Fr2AsOCl5 (I4mm)

Fr2AsOCl5 was derived from Fr2AsOF5 (I4mm; itself a constructed crystal) by replacing F by Cl.

We optimised the atoms and lattice with plane-wave r2SCAN in our DFT code, keeping the symmetry. We then ran the hybrid HSE06 (our DFT code) on the result. For comparison we relaxed it with PBEsol (our DFT code) and the machine-learned potential PET-MAD-S 1.6.

Computing times, on virtual CPUs of a shared AMD EPYC server
Method | k-points | One run
r2SCAN (our DFT code) | 6×6×6 | 81 s on 1 CPU
PBEsol (our DFT code) | 6×6×6 | 73 s on 1 CPU
r2SCAN+D3(BJ) (our DFT code) | 6×6×6 | 56 s on 1 CPU
LMBJ (VASP) | 6×6×6 | not given
HSE06 (our DFT code) | 3×3×3 | 43 s on 2 CPUs
DD-RSH-CAM (our DFT code) | 3×3×3 | 78 s on 2 CPUs
PET-MAD-S 1.6 | n/a | under 1 s on 1 CPU
One run is the wall time to compute the 9-atom cell from scratch, at fixed geometry with those k-points, plus any analysis of its bands, orbitals and charges, which differs between methods. One run of DD-RSH-CAM (our DFT code) leaves out the run for its permittivity.

The crystal is tetragonal, I4mm (No. 107), with a = 7.188 Å, c = 10.803 Å. Its sites are O 2a (0, 0, 0.0748); Cl 2a (0, 0, 0.4511), 8c (0.231, 0.231, 0.2498); As 2a (0, 0, 0.2272); Fr 4b (0, 1/2, 0.0018). As has 5 Cl at 2.36 to 2.42 and 1 O at 1.65 Å.

Property | Method and value
Band gap (eV) | r2SCAN gives 1.36, HSE06 gives 2.36, PBEsol gives 1.02
Formation energy (eV/atom) | r2SCAN gives −1.389, PBEsol gives −1.258
Volume per atom (Å³) | r2SCAN gives 31.01, PBEsol gives 29.73, PET-MAD-S 1.6 gives 29.03
Bulk modulus (GPa) | PBEsol gives 11, PET-MAD-S 1.6 gives 21
Harmonic-mean electron mass (m_e) | r2SCAN gives 0.864, PBEsol gives 0.767
Long-wavelength refractive index | r2SCAN gives 1.70

In r2SCAN the gap is nearly direct; the valence edge is mainly O p and Cl p; the conduction edge is mainly Cl p and As s. The hybrid DD-RSH-CAM in our DFT code disagrees on the band gap, giving 4.46 eV. LMBJ in the program VASP disagrees on the harmonic-mean electron mass, giving 1.556 m_e.

At 0 K, r2SCAN finds a vibration that is very soft or unstable.